Relaxed surfaces of La2TlO2 (I4/mmm)

Miller indices refer to the conventional cell with roughly a = 4.1 Å, c = 14.0 Å. A slab's termination, or an adsorbate's site, needn't be the most stable one. Unless it was free, the lattice is the bulk crystal's, which may come from another functional.

A (1 1 10) slab (20 La, 20 O and 10 Tl atoms, net moment 1 μB), relaxed in r2SCAN:
50
Lattice="5.827 0 0 0 16.1551 0 0 0 27.8473" pbc="T T F"
La 2.913 14.507 7.91
Tl 0 8.349 8.519
O 1.549 12.825 8.48
O 4.278 12.825 8.48
La 0 1.135 9.105
La 2.913 11.142 9.054
Tl 2.913 7.568 9.197
O 1.474 15.555 9.403
O 4.353 15.555 9.403
La 0 13.673 10.019
La 2.913 3.981 10.298
O 1.466 2.149 10.54
O 4.361 2.149 10.54
Tl 0 10.3 10.952
La 2.913 0.291 11.221
La 0 6.577 11.623
O 1.459 4.733 11.87
O 4.368 4.733 11.87
Tl 2.913 12.852 12.134
La 0 2.869 12.431
La 2.913 9.191 12.854
O 1.476 7.349 13.242
O 4.351 7.349 13.242
Tl 0 15.592 13.357
La 2.913 5.446 13.699
La 0 11.865 14.125
Tl 2.913 1.776 14.519
O 1.445 9.996 14.548
O 4.382 9.996 14.548
La 0 8.104 14.944
La 2.913 14.51 15.437
Tl 0 4.458 15.723
O 1.465 12.597 15.91
O 4.362 12.597 15.91
La 2.913 10.736 16.191
La 0 0.918 16.71
Tl 2.913 6.954 16.831
O 1.456 15.161 17.316
O 4.371 15.161 17.316
La 0 13.339 17.502
La 2.913 3.61 17.9
O 1.451 1.7 18.537
O 4.376 1.7 18.537
Tl 0 9.724 18.529
La 0 6.092 18.777
La 2.913 16.127 18.813
Tl 2.913 8.914 19.243
O 1.378 4.468 19.461
O 4.449 4.468 19.461
La 0 2.798 20

A (1 1 10) slab (20 La, 20 O and 10 Tl atoms), relaxed in r2SCAN:
50
Lattice="5.827 0 0 0 16.1551 0 0 0 27.8473" pbc="T T F"
La 2.913 14.52 7.87
O 1.554 12.838 8.422
O 4.273 12.838 8.422
Tl 0 8.626 8.576
La 2.913 11.145 9.023
La 0 1.141 9.083
Tl 2.913 7.512 9.438
O 1.472 15.561 9.378
O 4.355 15.561 9.378
La 0 13.653 9.958
La 2.913 3.96 10.349
O 1.458 2.128 10.559
O 4.369 2.128 10.559
Tl 0 10.37 11.015
La 2.913 0.252 11.19
La 0 6.586 11.61
O 1.44 4.706 11.926
O 4.387 4.706 11.926
Tl 2.913 12.809 12.077
La 0 2.819 12.43
La 2.913 9.173 12.881
O 1.458 7.311 13.273
O 4.369 7.311 13.273
Tl 0 15.53 13.339
La 2.913 5.458 13.704
La 0 11.847 14.146
Tl 2.913 1.775 14.511
O 1.456 9.994 14.576
O 4.371 9.994 14.576
La 0 8.132 14.967
La 2.913 14.486 15.419
Tl 0 4.496 15.773
O 1.473 12.599 15.923
O 4.354 12.599 15.923
La 2.913 10.719 16.239
La 0 0.897 16.66
Tl 2.913 6.935 16.834
O 1.456 15.176 17.291
O 4.371 15.176 17.291
La 0 13.345 17.501
La 2.913 3.653 17.891
Tl 0 9.792 18.409
O 1.442 1.743 18.472
O 4.385 1.743 18.472
La 2.913 0.009 18.766
La 0 6.16 18.826
Tl 2.913 8.68 19.272
O 1.36 4.466 19.428
O 4.467 4.466 19.428
La 0 2.785 19.979
